Relaxed surfaces of CdGaSbS (R3m)

Miller indices refer to the conventional cell with roughly a = 4.3 Å, c = 21.1 Å. A slab's termination, or an adsorbate's site, needn't be the most stable one. Unless it was free, the lattice is the bulk crystal's, which may come from another functional.

A (11-20) slab (7 Cd, 7 Ga, 7 S and 7 Sb atoms), relaxed in r2SCAN+rVV10:
28
Lattice="7.3053 0 0 -2.4592 6.9172 0 0 0 27.0956" pbc="T T F"
Sb 2.04 6.082 6.78
S 0.058 2.582 7.257
Ga 1.999 3.646 7.642
Cd 6.915 0.101 7.751
Ga 1.056 6.742 9.15
Sb 3.57 2.452 9.309
Cd -1.155 3.449 9.33
S -1.16 6.022 9.392
S 0.103 2.569 11.449
Ga 2.297 3.348 11.431
Sb 2.276 5.962 11.371
Cd -2.408 6.891 11.493
Sb 3.553 2.492 13.548
Cd -1.14 3.421 13.548
S -1.135 6.017 13.548
Ga 1.062 6.797 13.548
S 0.103 2.569 15.647
Cd -2.408 6.891 15.603
Ga 2.297 3.348 15.665
Sb 2.276 5.962 15.725
S -1.16 6.022 17.704
Sb 3.57 2.452 17.787
Cd -1.155 3.449 17.766
Ga 1.056 6.742 17.946
Cd 6.915 0.101 19.344
Ga 1.999 3.646 19.454
S 0.058 2.582 19.839
Sb 2.04 6.082 20.316

A (01-18) slab (7 Cd, 7 Ga, 7 S and 7 Sb atoms), relaxed in r2SCAN+rVV10 with the first 12 atoms held:
28
Lattice="4.2385 0 0 0 11.9664 0 0 0 27.2544" pbc="T T F"
Sb 2.119 1.317 11.438
Ga 0 11.77 11.413
Cd 0 5.917 11.599
S 2.119 7.427 11.619
Ga 2.119 8.767 13.524
Sb 0 10.281 13.55
Cd 2.119 2.915 13.71
S 0 4.424 13.73
Ga 0 5.765 15.636
Sb 2.119 7.278 15.661
S 2.119 1.422 15.842
Cd 0 11.878 15.821
Sb 2.119 7.665 6.827
S 2.119 1.438 7.372
Ga 0 6.381 7.607
Cd 0 0.275 7.972
Ga 2.119 2.826 9.256
Sb 0 4.366 9.274
Cd 2.119 8.776 9.382
S 0 10.33 9.576
Ga 2.119 2.723 17.827
Sb 0 4.268 17.796
S 0 10.366 17.908
Cd 2.119 8.826 17.987
Ga 0 0.113 19.38
Cd 0 6.408 19.575
Sb 2.119 1.375 20.149
S 2.119 7.608 20.174

A (01-15) slab (6 Cd, 6 Ga, 6 S and 6 Sb atoms), relaxed in r2SCAN+rVV10 with the first 10 atoms held:
24
Lattice="4.2385 0 0 2.1193 9.2091 0 0 0 29.6458" pbc="T T F"
Ga 2.119 5.109 11.481
S 4.239 0.93 12.677
Cd 4.239 8.664 13.004
Sb 2.119 4.15 13.903
Ga 4.239 2.671 14.225
S 4.239 7.7 15.421
Cd 2.119 6.226 15.748
Sb 4.239 1.712 16.646
Ga 2.119 0.232 16.969
S 2.119 5.262 18.165
S 4.239 5.73 7.223
Sb 2.119 9.129 7.964
Cd 2.119 4.777 8.069
Ga 4.239 7.639 8.614
Cd 4.239 1.657 10.094
S 2.119 3.258 10.079
Sb 4.239 6.63 11.108
Cd 4.239 3.838 18.351
Sb 4.239 8.353 19.368
Ga 2.119 6.892 19.86
Cd 2.119 1.553 20.603
S 4.239 2.931 20.887
Ga 4.239 4.865 22.126
Sb 2.119 6.294 22.467
